Relaxed point defects in MgIn2O4 (Imma)

Each is one defect in a periodic cell, named by the atoms that it adds and removes. Nearby atoms may have rearranged, and its site needn't be the most stable one. Unless it was free, the lattice is the bulk crystal's, which may come from another functional.

One interstitial In atom (In25Mg12O48, charge +2, atomic moments summing to 0.7 μB), loosely relaxed in r2SCAN:
85
Lattice="9.3613 3.1785 4.4229 9.3613 -3.1785 -4.4229 0 6.3571 -8.8458" pbc="T T T"
O 9.336 3.385 -11.048
O 6.249 3.773 -10.819
In 9.381 1.584 -10.013
O 11.013 4.837 -8.887
O 7.697 1.571 -8.816
In 6.25 3.209 -8.807
In 12.378 3.201 -8.807
O 4.784 4.824 -8.811
O 7.705 4.829 -8.814
O 14.056 4.762 -8.81
In 6.242 6.407 -8.772
O 11.015 1.566 -8.726
In 3.106 4.823 -7.606
In 9.376 4.825 -7.601
In 15.552 5.267 -7.298
O 6.242 2.618 -6.813
Mg 7.855 1.443 -6.67
O 12.48 2.996 -6.699
O 15.592 3.169 -6.669
Mg 10.915 1.571 -6.618
Mg 13.982 1.553 -6.565
O 3.161 3.023 -6.563
O 9.326 3.024 -6.563
O 12.523 6.554 -6.631
O 9.393 0.138 -6.549
O 6.244 6.356 -6.53
O 3.123 6.585 -6.49
O 9.361 6.588 -6.485
In 6.227 4.248 -5.814
In 12.455 4.758 -5.584
O 4.611 1.619 -4.548
O 7.873 1.617 -4.55
O 10.845 1.587 -4.536
O 14.124 1.595 -4.526
O 10.827 8.015 -4.464
In 9.355 0.023 -4.389
In 3.108 3.159 -4.416
In 9.372 3.161 -4.418
In 15.604 3.16 -4.414
O 4.696 4.813 -4.373
O 7.783 4.807 -4.377
O 14.155 4.754 -4.407
In 6.255 6.386 -4.405
In 9.463 6.382 -4.379
O 7.773 7.951 -4.361
In 9.364 -3.118 -4.344
O 10.826 4.747 -4.298
O 7.878 -1.564 -4.226
O 10.844 -1.542 -4.236
In 12.471 1.582 -3.248
In 6.243 1.657 -3.246
O 15.602 3.215 -2.286
O 3.133 3.34 -2.283
O 9.35 3.339 -2.283
Mg 13.99 4.623 -2.25
O 9.36 6.172 -2.273
Mg 10.915 -1.526 -2.153
Mg 13.974 -1.508 -2.209
O 15.602 -0.22 -2.213
O 3.095 -0.093 -2.226
O 9.392 -0.09 -2.228
Mg 10.927 4.748 -2.192
Mg 4.633 -1.404 -2.102
Mg 7.857 -1.405 -2.105
O 12.493 -0.118 -2.062
O 6.243 -0.004 -2.058
O 12.453 3.316 -2.126
O 6.242 3.425 -2.133
Mg 7.862 4.726 -2.14
In 15.604 1.548 -1.098
In 3.109 1.637 -1.1
In 9.374 1.636 -1.1
O 7.719 4.772 -0.102
O 10.999 4.76 -0.111
In 6.239 3.195 0.036
In 12.495 3.201 0.036
In 12.469 0.063 0.072
O 4.763 1.617 0.18
O 7.72 1.62 0.179
O 10.999 1.64 0.19
O 13.969 1.607 0.197
In 9.373 4.76 1.176
Mg 7.869 1.673 2.212
Mg 10.931 1.657 2.274
O 9.348 3.062 2.365

O in place of one Mg atom (In24Mg11O49, charge +2), loosely relaxed in r2SCAN:
84
Lattice="9.3613 3.1785 4.4229 9.3613 -3.1785 -4.4229 0 6.3571 -8.8458" pbc="T T T"
O 11.351 4.397 -11.571
O 9.183 3.197 -11.155
Mg 7.828 4.787 -11.026
In 9.337 1.51 -9.976
O 13.906 4.74 -9.001
O 4.781 4.778 -8.988
O 7.701 4.768 -8.95
In 6.257 3.168 -8.854
In 12.415 3.216 -8.753
O 11.036 4.756 -8.796
In 18.591 6.285 -8.832
O 7.717 1.574 -8.699
O 11.003 1.601 -8.746
In 3.089 4.555 -7.897
In 9.334 4.744 -7.665
In 15.544 4.754 -7.696
O 3.029 6.626 -6.895
O 6.22 3.034 -6.705
O 6.177 6.531 -6.704
O 12.483 6.532 -6.686
Mg 4.691 1.596 -6.63
Mg 7.791 1.591 -6.62
Mg 10.913 1.57 -6.599
Mg 14.052 1.608 -6.637
O 3.105 3.023 -6.582
O 9.36 2.989 -6.56
O 12.479 2.985 -6.635
O 15.595 3.023 -6.579
O 9.328 6.517 -6.582
O 15.607 6.506 -6.59
O 9.406 0.103 -6.481
In 6.211 4.776 -5.595
In 12.47 4.768 -5.596
O 7.868 1.615 -4.556
O 7.812 7.898 -4.565
O 10.754 7.935 -4.562
O 4.579 1.613 -4.515
O 10.828 1.552 -4.502
O 14.156 1.6 -4.549
In 3.11 3.195 -4.436
In 9.355 3.181 -4.425
In 15.597 3.193 -4.425
O 4.524 4.833 -4.367
In 9.306 6.315 -4.448
O 7.924 -1.582 -4.306
In 9.316 0.041 -4.347
O 7.848 4.75 -4.323
O 10.826 4.775 -4.323
O 14.119 4.789 -4.319
O 11.081 -1.83 -4.119
In 6.258 1.601 -3.279
In 12.506 1.685 -3.309
O 3.114 -0.169 -2.276
O 9.19 -0.051 -2.286
O 15.671 -0.113 -2.265
O 3.123 3.347 -2.274
O 9.35 3.357 -2.288
O 15.6 3.351 -2.268
O 9.356 6.179 -2.305
Mg 14.151 -1.468 -2.193
O 6.203 -0.143 -2.152
O 6.222 3.34 -2.153
O 12.48 3.384 -2.153
Mg 7.791 4.771 -2.222
Mg 10.897 4.759 -2.213
O 12.712 -0.011 -2.149
In 3.347 1.586 -1.284
In 9.352 1.634 -1.151
In 15.603 1.625 -1.143
O 7.74 4.797 -0.118
O 11.009 4.784 -0.108
In 6.263 0.009 -0.001
In 12.413 -0.006 -0.027
In 6.284 3.219 0.002
In 12.484 3.183 -0.018
O 4.812 1.626 0.134
O 7.715 1.61 0.131
O 10.999 1.611 0.107
O 13.946 1.582 0.104
In 9.369 4.767 1.167
Mg 7.804 1.582 2.195
Mg 10.899 1.586 2.191
Mg 14.046 1.574 2.181
O 9.381 3.042 2.319

O in place of one Mg atom (In24Mg11O49, charge -2), loosely relaxed in r2SCAN:
84
Lattice="9.3613 3.1785 4.4229 9.3613 -3.1785 -4.4229 0 6.3571 -8.8458" pbc="T T T"
O 10.377 2.992 -11.073
O 8.773 3.07 -11.115
In 9.399 1.417 -9.879
O 4.744 4.787 -8.955
O 7.688 4.797 -8.961
In 6.224 3.208 -8.858
In 12.441 3.207 -8.897
O 13.997 4.788 -8.926
O 7.706 1.609 -8.687
O 11.087 4.786 -8.691
O 11.033 1.55 -8.637
In 3.039 4.791 -7.687
In 9.332 4.777 -7.692
In 15.662 4.826 -7.692
O 12.512 3.013 -6.686
O 6.219 3.061 -6.701
O 6.369 6.573 -6.705
O 12.499 6.565 -6.722
O 9.349 0.201 -6.562
Mg 4.668 1.629 -6.647
Mg 7.789 1.609 -6.612
Mg 10.948 1.601 -6.6
Mg 14.065 1.629 -6.633
O 3.098 3.029 -6.556
O 9.35 3.025 -6.57
O 15.653 3.068 -6.57
O 9.371 6.537 -6.603
O 15.556 6.567 -6.573
O 3.613 6.295 -6.488
In 12.473 4.802 -5.661
In 6.155 4.847 -5.611
O 10.783 -1.574 -4.555
O 7.887 1.608 -4.555
O 14.164 1.63 -4.56
O 10.849 7.909 -4.628
O 7.922 7.974 -4.57
O 4.619 1.607 -4.533
O 10.848 1.627 -4.52
In 9.349 6.366 -4.463
In 9.408 -0.003 -4.372
In 3.16 3.193 -4.399
In 9.347 3.2 -4.436
In 15.608 3.213 -4.421
O 7.894 -1.588 -4.32
O 7.861 4.788 -4.348
O 10.84 4.783 -4.346
O 14.112 4.79 -4.334
O 4.615 4.769 -4.244
In 6.277 1.612 -3.256
In 12.513 1.638 -3.279
O 3.116 -0.139 -2.298
O 15.69 -0.129 -2.279
O 9.1 -0.005 -2.305
O 9.37 3.377 -2.291
O 15.578 3.357 -2.267
O 9.37 6.163 -2.304
Mg 4.647 -1.566 -2.21
Mg 14.08 -1.554 -2.193
Mg 7.742 -1.482 -2.218
O 3.166 3.351 -2.248
O 12.482 3.391 -2.16
Mg 7.812 4.788 -2.228
Mg 10.931 4.781 -2.227
O 6.152 -0.117 -2.135
O 12.77 0.007 -2.13
O 6.279 3.366 -2.141
In 3.162 1.593 -1.16
In 9.358 1.634 -1.161
In 15.591 1.595 -1.15
In 12.467 -0.006 -0.062
O 7.753 4.818 -0.101
O 11.012 4.796 -0.1
In 0.075 0.019 0.017
In 6.218 0.025 0.021
In 6.267 3.217 0.012
In 12.498 3.196 -0.015
O 4.795 1.634 0.114
O 7.713 1.626 0.101
O 11.016 1.623 0.079
O 13.964 1.625 0.128
In 9.388 4.784 1.222
Mg 7.852 1.625 2.191
Mg 10.931 1.591 2.17
O 9.383 3.008 2.245

O in place of one Mg atom (In24Mg11O49, charge -4), loosely relaxed in r2SCAN:
84
Lattice="9.3613 3.1785 4.4229 9.3613 -3.1785 -4.4229 0 6.3571 -8.8458" pbc="T T T"
O 8.456 2.633 -11.219
Mg 14.053 4.761 -11.034
In 9.372 1.465 -9.884
O 7.756 4.762 -9.015
In 6.248 3.18 -8.884
O 4.749 4.743 -8.907
O 14.067 4.774 -8.87
In 12.477 6.312 -8.886
In 12.546 3.205 -8.842
O 11.075 1.575 -8.734
O 11.11 4.733 -8.732
O 7.699 1.599 -8.644
In 9.378 4.775 -7.699
In 3.137 4.739 -7.635
In 15.863 4.872 -7.598
O 12.549 2.986 -6.66
O 6.243 3.062 -6.721
O 6.301 6.477 -6.737
O 12.395 6.53 -6.688
O 9.322 0.325 -6.618
Mg 4.727 1.593 -6.603
Mg 7.814 1.622 -6.629
Mg 10.955 1.575 -6.607
O 9.42 3.061 -6.567
O 9.378 6.476 -6.559
Mg 7.803 7.911 -6.634
Mg 10.872 7.947 -6.629
Mg 13.93 7.92 -6.602
O 3.168 2.984 -6.523
O 15.712 3.032 -6.532
O 3.411 6.367 -6.493
O 15.334 6.541 -6.523
In 6.28 4.791 -5.566
In 12.525 4.779 -5.627
O 10.64 -1.573 -5.418
O 7.913 1.684 -4.679
O 7.909 7.865 -4.669
O 4.705 1.576 -4.46
O 10.876 1.576 -4.492
O 14.192 1.605 -4.543
O 10.854 7.968 -4.473
O 7.755 -1.586 -4.386
In 3.227 3.164 -4.378
In 9.398 3.169 -4.41
In 15.67 3.165 -4.386
In 9.387 6.376 -4.397
In 9.419 -3.095 -4.312
In 9.426 -0.081 -4.314
O 14.136 4.74 -4.296
O 4.676 4.764 -4.263
O 7.924 4.769 -4.285
O 10.888 4.773 -4.313
In 12.543 1.628 -3.263
In 6.517 1.484 -3.172
O 9.903 -1.59 -2.898
O 8.427 0.524 -2.398
Mg 7.959 -1.6 -2.262
O 3.072 -0.23 -2.292
O 15.616 -0.201 -2.275
O 15.556 3.329 -2.261
O 3.247 3.388 -2.266
O 9.448 3.407 -2.263
Mg 4.784 4.785 -2.204
Mg 7.886 4.769 -2.155
Mg 10.977 4.771 -2.177
O 9.455 6.135 -2.247
O 5.92 -0.158 -2.088
O 12.764 -0.003 -2.116
O 6.348 3.327 -2.106
O 12.516 3.37 -2.127
In 15.506 1.544 -1.184
In 3.257 1.557 -1.245
In 9.336 1.713 -1.077
In 6.241 -0.017 -0.03
In 6.3 3.194 0.042
In 12.533 3.18 0.023
O 7.829 4.769 0.001
O 11.067 4.779 -0.037
O 4.777 1.609 0.129
O 11.009 1.582 0.079
O 13.911 1.573 0.131
O 7.689 1.576 0.177
In 9.529 4.768 1.46
O 9.293 2.868 2.243

O in place of one Mg atom (In24Mg11O49, charge +1, atomic moments summing to 0.9 μB), loosely relaxed in r2SCAN:
84
Lattice="9.3613 3.1785 4.4229 9.3613 -3.1785 -4.4229 0 6.3571 -8.8458" pbc="T T T"
O 11.344 4.395 -11.559
O 9.143 3.176 -11.149
Mg 7.83 4.786 -11.026
In 9.334 1.507 -9.978
O 13.916 4.743 -9
O 4.773 4.777 -8.98
In 6.254 3.169 -8.86
O 7.696 4.766 -8.944
In 12.42 3.221 -8.769
O 11.047 4.761 -8.788
In 18.605 6.284 -8.818
O 7.715 1.569 -8.695
O 11.004 1.603 -8.746
In 3.083 4.585 -7.875
In 9.339 4.745 -7.672
In 15.556 4.767 -7.696
O 3.052 6.625 -6.878
O 6.218 3.03 -6.707
O 6.175 6.528 -6.709
O 12.478 6.538 -6.689
Mg 4.688 1.598 -6.631
Mg 7.789 1.585 -6.618
Mg 10.914 1.572 -6.602
Mg 14.054 1.61 -6.642
O 3.104 3.029 -6.58
O 9.358 2.987 -6.563
O 12.483 2.988 -6.641
O 15.6 3.028 -6.582
O 9.326 6.513 -6.584
O 15.587 6.513 -6.584
O 9.409 0.098 -6.479
In 6.217 4.778 -5.601
In 12.47 4.775 -5.604
O 7.865 1.607 -4.561
O 14.156 1.606 -4.557
O 7.816 7.891 -4.569
O 10.759 7.927 -4.559
O 4.582 1.615 -4.516
O 10.831 1.558 -4.508
In 3.112 3.195 -4.434
In 9.35 3.177 -4.426
In 15.598 3.192 -4.425
O 4.528 4.833 -4.37
In 9.307 6.317 -4.448
O 7.92 -1.589 -4.314
In 9.328 0.03 -4.336
O 7.85 4.746 -4.325
O 10.827 4.769 -4.327
O 14.116 4.784 -4.32
O 11.068 -1.82 -4.138
In 6.26 1.591 -3.27
In 12.507 1.692 -3.312
O 3.109 -0.164 -2.276
O 9.187 -0.055 -2.288
O 15.683 -0.122 -2.268
O 3.125 3.346 -2.274
O 15.593 3.342 -2.267
O 9.353 3.354 -2.289
O 9.358 6.171 -2.3
Mg 14.14 -1.466 -2.202
O 6.226 3.343 -2.158
O 12.478 3.393 -2.155
Mg 7.794 4.768 -2.223
Mg 10.898 4.761 -2.214
O 6.192 -0.149 -2.147
O 12.751 0.025 -2.14
In 3.328 1.586 -1.264
In 9.351 1.621 -1.158
In 15.594 1.609 -1.142
O 7.74 4.796 -0.118
O 11.008 4.785 -0.105
In 6.26 0.012 -0.004
In 12.417 -0.001 -0.034
In 6.282 3.216 0
In 12.484 3.183 -0.017
O 4.814 1.631 0.127
O 7.716 1.611 0.127
O 10.998 1.616 0.107
O 13.944 1.591 0.111
In 9.366 4.756 1.173
Mg 7.804 1.582 2.195
Mg 10.898 1.585 2.193
Mg 14.046 1.576 2.182
O 9.384 3.035 2.323

O in place of one Mg atom (In24Mg11O49, charge -1, atomic moments summing to 0.9 μB), loosely relaxed in r2SCAN:
84
Lattice="9.3613 3.1785 4.4229 9.3613 -3.1785 -4.4229 0 6.3571 -8.8458" pbc="T T T"
O 10.095 2.856 -11.306
O 9.106 3.401 -10.462
In 9.365 1.278 -9.751
O 4.762 4.778 -8.982
O 13.988 4.786 -8.96
In 6.227 3.203 -8.853
In 12.463 3.217 -8.894
O 7.658 4.818 -8.928
O 11.068 4.777 -8.756
O 7.664 1.582 -8.674
O 11.049 1.568 -8.673
In 3.109 4.742 -7.715
In 9.34 4.77 -7.707
In 15.621 4.805 -7.702
O 6.221 3.042 -6.698
O 12.515 3.018 -6.703
O 12.51 6.54 -6.734
O 6.288 6.564 -6.684
O 9.346 0.2 -6.582
Mg 4.676 1.611 -6.638
Mg 7.781 1.597 -6.602
Mg 10.955 1.606 -6.608
Mg 14.069 1.624 -6.649
O 3.109 3.02 -6.563
O 9.347 3.021 -6.581
O 15.644 3.062 -6.571
O 3.393 6.378 -6.558
O 9.353 6.529 -6.588
O 15.634 6.552 -6.576
In 6.215 4.811 -5.602
In 12.473 4.789 -5.647
O 10.79 -1.551 -4.61
O 7.895 1.607 -4.556
O 14.153 1.614 -4.569
O 10.873 7.922 -4.622
O 4.627 1.604 -4.529
O 10.854 1.638 -4.538
O 7.956 8.017 -4.503
In 9.423 0.016 -4.367
In 3.18 3.193 -4.414
In 9.358 3.203 -4.439
In 15.572 3.192 -4.41
In 9.37 6.378 -4.449
O 7.927 -1.628 -4.269
O 4.618 4.792 -4.29
O 7.884 4.799 -4.335
O 10.844 4.79 -4.338
O 14.11 4.793 -4.328
In 6.285 1.614 -3.257
In 12.509 1.643 -3.282
O 3.118 -0.148 -2.3
O 15.689 -0.135 -2.268
O 9.105 0.02 -2.306
O 15.579 3.334 -2.251
O 3.173 3.365 -2.275
O 9.373 3.382 -2.291
O 9.369 6.164 -2.294
Mg 14.034 -1.544 -2.22
Mg 7.73 -1.428 -2.205
O 12.487 3.388 -2.155
Mg 7.809 4.781 -2.228
Mg 10.939 4.769 -2.228
O 6.145 -0.114 -2.139
O 12.739 0.005 -2.146
O 6.277 3.366 -2.146
In 3.188 1.604 -1.191
In 9.355 1.649 -1.149
In 15.606 1.583 -1.127
In 12.453 -0.006 -0.082
In 0.092 0.051 -0.142
O 7.752 4.826 -0.11
O 11.02 4.808 -0.107
In 6.209 0.037 0.02
In 6.269 3.218 0.015
In 12.508 3.193 -0.014
O 4.792 1.639 0.112
O 7.703 1.619 0.108
O 11.022 1.623 0.078
O 13.969 1.606 0.13
In 9.393 4.785 1.198
Mg 7.821 1.6 2.194
Mg 10.943 1.567 2.152
Mg 14.02 1.601 2.2
O 9.376 2.977 2.173

O in place of one In atom (In23Mg12O49, charge +1), loosely relaxed in r2SCAN:
84
Lattice="9.3613 3.1785 4.4229 9.3613 -3.1785 -4.4229 0 6.3571 -8.8458" pbc="T T T"
O 9.361 3.307 -11.163
Mg 7.817 4.756 -11.064
Mg 10.905 4.756 -11.064
In 9.361 1.643 -9.926
O 7.624 4.744 -9.02
O 11.098 4.745 -9.018
O 4.748 4.756 -8.97
O 13.974 4.756 -8.97
In 6.243 3.172 -8.849
In 12.479 3.173 -8.849
In 6.262 6.326 -8.844
In 12.46 6.327 -8.844
O 7.703 1.568 -8.681
O 11.019 1.568 -8.682
In 3.111 4.74 -7.713
In 15.612 4.741 -7.714
O 9.364 4.87 -7.417
O 6.249 2.987 -6.68
O 12.471 2.987 -6.681
O 9.363 3.727 -6.683
O 9.363 6.048 -6.655
O 6.257 6.515 -6.679
O 12.464 6.515 -6.68
O 9.361 0.218 -6.595
Mg 7.652 1.454 -6.628
Mg 11.068 1.455 -6.628
O 3.105 3.008 -6.578
O 15.617 3.008 -6.579
O 3.106 6.487 -6.609
O 15.615 6.486 -6.609
Mg 4.655 7.926 -6.642
Mg 14.067 7.926 -6.642
In 6.281 4.755 -5.597
In 12.441 4.755 -5.597
O 4.608 1.573 -4.557
O 7.917 1.648 -4.605
O 10.805 1.648 -4.604
O 14.113 1.573 -4.557
O 7.918 7.871 -4.595
O 10.804 7.872 -4.594
O 7.899 -1.599 -4.36
O 10.823 -1.598 -4.359
In 9.361 0 -4.444
In 3.155 3.172 -4.439
In 15.566 3.171 -4.44
In 9.361 9.512 -4.444
In 9.362 3.186 -4.278
O 4.611 4.767 -4.328
O 7.901 4.753 -4.26
O 10.822 4.753 -4.26
O 14.111 4.766 -4.328
In 9.361 6.328 -4.288
In 6.249 1.595 -3.286
In 12.473 1.595 -3.286
O 3.163 -0.156 -2.271
O 15.558 -0.156 -2.271
O 9.36 -0.149 -2.32
O 3.189 3.292 -2.276
O 15.531 3.291 -2.276
O 6.257 -0.152 -2.188
O 12.465 -0.152 -2.187
O 6.267 3.327 -2.151
O 9.36 3.314 -2.174
O 12.455 3.326 -2.151
Mg 4.716 4.759 -2.236
Mg 14.005 4.759 -2.236
O 9.361 6.206 -2.176
Mg 7.804 4.761 -2.145
Mg 10.918 4.761 -2.144
In 9.361 1.518 -1.088
In 3.16 1.565 -1.137
In 15.562 1.566 -1.138
O 7.693 4.764 -0.063
O 11.029 4.764 -0.064
In 6.227 3.167 -0.004
In 12.495 3.166 -0.005
O 4.793 1.562 0.121
O 13.93 1.562 0.122
O 7.711 1.584 0.156
O 11.011 1.584 0.157
In 9.361 4.756 1.166
Mg 7.685 1.662 2.213
Mg 11.037 1.662 2.214
O 9.361 2.947 2.251

O in place of one In atom (In23Mg12O49, charge -1), loosely relaxed in r2SCAN:
84
Lattice="9.3613 3.1785 4.4229 9.3613 -3.1785 -4.4229 0 6.3571 -8.8458" pbc="T T T"
O 9.37 3.317 -11.176
Mg 7.826 4.765 -11.051
Mg 10.938 4.758 -11.055
In 9.372 1.666 -9.936
O 11.146 4.755 -9.084
O 4.733 4.767 -8.998
O 7.613 4.783 -9.03
O 14.021 4.776 -8.996
In 6.256 3.208 -8.854
In 12.482 3.21 -8.874
In 6.258 6.336 -8.86
In 12.452 6.314 -8.865
O 7.709 1.593 -8.712
O 11.032 1.582 -8.715
In 3.114 4.734 -7.731
In 15.614 4.751 -7.709
O 8.849 4.866 -7.106
O 6.206 3.009 -6.692
O 12.527 3.018 -6.692
O 3.142 6.481 -6.659
O 12.494 6.544 -6.697
O 6.244 6.552 -6.7
O 9.369 0.174 -6.592
Mg 7.786 1.636 -6.626
Mg 10.953 1.645 -6.64
O 3.103 3.014 -6.576
O 15.634 3.025 -6.566
O 9.338 6.064 -6.571
O 15.619 6.5 -6.619
O 9.348 3.062 -6.454
In 6.335 4.78 -5.637
In 12.424 4.78 -5.62
O 14.151 1.605 -4.552
O 7.912 7.902 -4.581
O 10.807 7.872 -4.609
O 4.591 1.598 -4.547
O 7.885 1.579 -4.528
O 10.843 1.593 -4.544
O 7.905 -1.609 -4.358
O 10.831 -1.61 -4.366
In 9.37 -0.001 -4.45
In 3.151 3.207 -4.432
In 9.359 3.179 -4.362
In 15.594 3.205 -4.425
O 4.63 4.791 -4.357
O 10.84 4.778 -4.258
O 14.112 4.789 -4.346
In 9.344 6.325 -4.322
O 7.874 4.768 -4.228
In 6.234 1.605 -3.278
In 12.501 1.61 -3.293
O 9.371 -0.161 -2.321
O 3.15 -0.13 -2.283
O 15.598 -0.13 -2.284
O 3.152 3.356 -2.278
O 15.587 3.35 -2.273
O 6.236 -0.147 -2.201
O 12.519 -0.137 -2.223
O 9.369 3.316 -2.218
O 12.486 3.346 -2.157
Mg 4.708 4.796 -2.244
Mg 7.809 4.767 -2.163
Mg 10.924 4.77 -2.172
Mg 14.03 4.787 -2.238
O 9.368 6.226 -2.195
O 6.248 3.343 -2.148
In 3.15 1.615 -1.163
In 15.584 1.607 -1.157
In 9.368 1.52 -1.123
O 7.716 4.774 -0.081
O 11.028 4.772 -0.083
In 6.244 3.187 -0.007
In 12.497 3.18 -0.015
O 4.8 1.589 0.087
O 7.724 1.599 0.137
O 11.015 1.604 0.132
O 13.935 1.578 0.094
In 9.373 4.751 1.166
Mg 4.67 1.583 2.189
Mg 7.712 1.63 2.214
Mg 11.034 1.636 2.196
Mg 14.071 1.576 2.186
O 9.371 2.932 2.239
In 9.369 3.156 4.394

O in place of one In atom (In23Mg12O49, charge -3), loosely relaxed in r2SCAN:
84
Lattice="9.3613 3.1785 4.4229 9.3613 -3.1785 -4.4229 0 6.3571 -8.8458" pbc="T T T"
O 9.267 3.373 -10.884
In 9.352 1.434 -9.929
O 4.745 4.801 -9.001
O 7.712 4.829 -8.992
O 10.996 4.762 -9.02
O 13.985 4.817 -8.945
O 11.056 1.611 -8.755
In 12.523 3.228 -8.848
In 6.246 3.26 -8.806
O 7.701 1.635 -8.701
In 3.11 4.806 -7.705
In 9.362 4.765 -7.721
In 15.777 4.894 -7.686
O 18.021 5.496 -7.416
O 6.116 6.539 -6.874
O 12.484 6.533 -6.76
O 9.384 0.159 -6.653
Mg 10.946 1.59 -6.655
Mg 14.08 1.654 -6.655
O 12.49 3.071 -6.69
Mg 7.82 1.63 -6.627
Mg 4.719 1.656 -6.635
O 3.159 3.037 -6.574
O 9.403 3.009 -6.61
O 15.63 3.077 -6.557
O 6.291 3.164 -6.649
O 3.116 6.54 -6.572
O 9.374 6.477 -6.607
O 15.523 6.591 -6.532
In 12.477 4.854 -5.577
In 6.393 5.045 -5.508
O 7.47 7.272 -4.799
O 4.627 1.607 -4.558
O 7.947 1.569 -4.565
O 10.84 1.55 -4.572
O 14.132 1.628 -4.554
O 10.992 7.76 -4.617
In 9.359 -0.157 -4.497
In 3.186 3.218 -4.447
In 9.418 3.159 -4.432
In 15.597 3.223 -4.434
In 9.371 6.508 -4.359
O 7.768 -1.486 -4.289
O 10.918 -1.521 -4.31
O 7.982 4.677 -4.256
O 4.652 4.832 -4.323
O 10.852 4.76 -4.307
O 14.137 4.83 -4.299
In 6.298 1.629 -3.321
In 12.472 1.583 -3.297
Mg 7.753 -1.575 -2.298
Mg 10.918 -1.617 -2.325
O 9.36 -0.181 -2.296
O 3.13 -0.131 -2.318
O 15.575 -0.123 -2.313
O 9.417 3.278 -2.258
O 3.169 3.384 -2.31
O 15.603 3.398 -2.291
Mg 14.04 -1.559 -2.247
O 6.199 -0.108 -2.204
O 12.494 -0.145 -2.173
O 12.516 3.343 -2.182
O 6.263 3.368 -2.178
Mg 7.845 4.756 -2.214
Mg 10.962 4.753 -2.228
O 9.425 6.075 -2.214
In 9.376 1.534 -1.156
In 3.079 1.612 -1.192
In 15.622 1.619 -1.18
In 6.198 0.041 -0.092
O 7.715 4.808 -0.122
O 11.058 4.803 -0.115
In 12.489 0.004 -0.031
O 7.685 1.597 0.039
O 4.754 1.664 0.043
In 6.252 3.211 -0.024
In 12.49 3.192 -0.026
O 11.04 1.586 0.071
O 13.943 1.613 0.066
In 9.382 4.694 1.169
O 9.326 2.921 2.071
Mg 7.816 1.606 2.19
Mg 14.005 1.607 2.182
Mg 10.874 1.653 2.251

O in place of one In atom (In23Mg12O49, charge -5), loosely relaxed in r2SCAN:
84
Lattice="9.3613 3.1785 4.4229 9.3613 -3.1785 -4.4229 0 6.3571 -8.8458" pbc="T T T"
Mg 10.848 4.595 -11.08
Mg 7.811 4.783 -11.007
In 9.401 1.652 -10.114
O 9.275 3.716 -10.114
O 4.666 4.814 -8.967
O 14.05 4.783 -9.042
O 11.198 4.896 -8.945
O 7.667 1.61 -8.763
In 6.177 3.234 -8.832
In 12.521 3.254 -8.822
O 7.467 4.901 -8.834
O 11.038 1.63 -8.708
In 9.354 4.638 -8.005
In 2.863 4.813 -7.756
In 15.659 4.838 -7.725
O 0.838 5.185 -7.562
O 12.796 6.472 -6.975
Mg 4.641 1.648 -6.654
Mg 7.788 1.597 -6.682
Mg 10.895 1.634 -6.656
O 6.217 3.066 -6.661
O 9.348 6.373 -6.737
O 6.173 6.593 -6.75
Mg 10.897 7.853 -6.748
O 9.328 0.115 -6.608
Mg 14.003 1.668 -6.642
O 3.099 3.026 -6.564
O 9.322 2.998 -6.642
O 12.446 3.138 -6.648
O 15.56 3.058 -6.592
O 3.19 6.551 -6.554
O 15.647 6.551 -6.559
Mg 7.856 7.92 -6.64
In 6.294 4.897 -5.612
In 12.311 5.06 -5.556
O 11.4 7.03 -5.01
O 7.734 7.69 -4.668
O 7.873 1.563 -4.579
O 10.771 1.565 -4.582
O 14.096 1.646 -4.565
O 4.589 1.642 -4.541
In 3.114 3.244 -4.458
In 9.3 3.187 -4.473
In 15.561 3.251 -4.467
In 9.354 -0.132 -4.438
O 10.894 -1.525 -4.251
O 4.624 4.815 -4.307
O 7.885 4.777 -4.304
O 14.06 4.828 -4.324
In 9.454 6.584 -4.297
O 7.801 -1.507 -4.206
O 10.768 4.623 -4.213
In 6.252 1.618 -3.291
In 12.415 1.655 -3.334
Mg 4.703 -1.566 -2.25
O 3.128 -0.136 -2.298
O 9.345 -0.119 -2.26
O 12.543 -0.094 -2.255
O 15.597 -0.099 -2.305
O 9.288 3.264 -2.259
O 3.113 3.38 -2.291
O 15.566 3.384 -2.308
Mg 14.035 -1.563 -2.248
O 6.191 -0.101 -2.161
O 6.199 3.371 -2.172
O 12.465 3.36 -2.155
Mg 7.762 4.774 -2.234
Mg 10.857 4.751 -2.19
O 9.278 6.049 -2.133
In 3.019 1.613 -1.17
In 15.711 1.633 -1.174
In 9.336 1.568 -1.093
In 12.624 0.063 -0.161
O 7.65 4.799 -0.1
O 11.02 4.788 -0.096
In 6.084 0.06 -0.014
O 11.084 1.596 0.013
O 14.018 1.716 0.031
In 6.207 3.228 -0.009
In 12.49 3.222 -0.005
O 7.621 1.612 0.057
O 4.711 1.684 0.063
In 9.335 4.69 1.155
O 9.398 2.866 1.988
